Relaxed point defects in CaNi4As2 (P42/mnm)

Each is one defect in a periodic cell, named by the atoms that it adds and removes. Nearby atoms may have rearranged, and its site needn't be the most stable one. Unless it was free, the lattice is the bulk crystal's, which may come from another functional.

One interstitial H atom (As8Ca4HNi16, net moment 0.7 μB), relaxed in r2SCAN with the lattice free:
29
Lattice="0 0 -7.3789 -7.3052 0 18.4473 0 7.3052 -18.4473" pbc="T T T"
Ni -0.602 4.799 -16.607
Ni -2.519 6.69 -16.618
As -2.059 5.294 -14.771
Ni -0.609 4.867 -12.894
Ni -2.505 6.7 -12.91
Ni -1.145 3.045 -11.076
As -2.035 5.264 -11.064
Ni -4.251 6.159 -11.083
Ni -1.213 3.037 -7.41
Ni -4.261 6.173 -7.376
As -5.687 5.689 -5.551
As -1.64 1.587 -5.533
Ca -3.645 3.656 -5.538
Ca -7.295 7.299 -3.698
As -1.61 1.611 -1.861
Ca -3.652 3.644 -1.848
As -5.657 5.713 -1.843
Ca -0.002 0.001 -0.009
Ni -3.046 1.141 -0.015
Ni -6.152 4.256 -0.007
Ni -3.036 1.127 3.693
As -5.238 2.006 3.676
Ni -6.084 4.263 3.658
H -7.301 3.65 4.606
Ni -4.792 0.6 5.537
Ni -6.689 2.433 5.554
As -5.262 2.036 7.383
Ni -4.778 0.61 9.208
Ni -6.696 2.501 9.219

One interstitial O atom (As24Ca12Ni48O), relaxed in r2SCAN with the lattice free:
85
Lattice="-7.3033 -7.3033 0 -7.323 7.323 0 0 0 -11.0152" pbc="T T T"
Ni -8.47 -4.258 -11.003
Ni -11.578 -1.15 -11.003
Ni -6.695 -4.82 -9.19
Ca -10.956 -3.636 -9.19
Ni -7.892 -2.503 -9.19
As -5.67 -1.594 -9.19
Ni -9.822 -0.573 -9.19
Ni -2.517 -0.6 -9.19
O -14.031 0.612 -9.19
Ni -12.14 0.625 -9.19
Ni -4.793 0.624 -9.19
As -8.914 1.649 -9.19
As -1.773 1.634 -9.19
Ni -6.696 2.527 -9.19
Ca -10.961 3.681 -9.19
Ni -7.92 4.802 -9.19
As -5.686 5.547 -9.19
Ni -8.47 -4.258 -7.376
Ni -6.157 -3.035 -7.364
As -9.336 -2.016 -7.363
Ni -11.578 -1.15 -7.376
Ca -7.31 0.01 -7.354
Ni -10.355 1.162 -7.364
As -9.348 5.295 -7.352
Ni -4.252 -1.139 -7.342
Ni -3.073 1.156 -7.322
As -5.286 2.034 -7.345
As -12.509 2.134 -7.271
Ni -8.459 3.068 -7.342
Ni -6.164 4.247 -7.322
Ca -14.624 0.019 -7.25
As -8.927 -5.658 -5.504
Ni -6.696 -4.78 -5.515
Ca -10.96 -3.64 -5.519
Ni -7.915 -2.503 -5.526
As -12.978 -1.607 -5.504
As -5.691 -1.619 -5.518
Ni -9.822 -0.596 -5.526
Ni -2.512 -0.592 -5.512
Ni -12.1 0.624 -5.515
Ni -4.811 0.604 -5.506
As -8.939 1.629 -5.518
Ni -6.715 2.509 -5.506
Ca -10.932 3.71 -5.476
Ni -7.911 4.808 -5.512
Ni -8.452 -4.234 -3.682
Ni -6.161 -3.035 -3.682
As -9.34 -2.02 -3.682
Ni -11.554 -1.132 -3.682
Ni -4.257 -1.132 -3.682
Ca -14.608 0.035 -3.682
Ca -7.315 0.005 -3.682
Ni -10.355 1.159 -3.682
Ni -3.06 1.157 -3.682
As -5.282 2.038 -3.682
As -12.581 2.062 -3.682
Ni -8.452 3.063 -3.682
Ni -6.163 4.26 -3.682
As -9.328 5.315 -3.682
As -8.927 -5.658 -1.86
As -12.978 -1.607 -1.86
Ni -2.512 -0.592 -1.852
Ni -4.811 0.604 -1.858
Ni -6.715 2.509 -1.858
Ca -10.932 3.71 -1.888
Ni -7.911 4.808 -1.852
Ni -6.696 -4.78 -1.849
Ca -10.96 -3.64 -1.845
Ni -7.915 -2.503 -1.838
As -5.691 -1.619 -1.846
Ni -9.822 -0.596 -1.838
Ni -12.1 0.624 -1.85
As -8.939 1.629 -1.846
Ca -14.624 0.019 -0.114
As -12.509 2.134 -0.093
Ni -6.157 -3.035 0
As -9.336 -2.016 -0.001
Ni -4.252 -1.139 -0.022
Ca -7.31 0.01 -0.01
Ni -10.355 1.162 0
Ni -3.073 1.156 -0.042
As -5.286 2.034 -0.019
Ni -8.459 3.068 -0.022
Ni -6.164 4.247 -0.042
As -9.348 5.295 -0.012
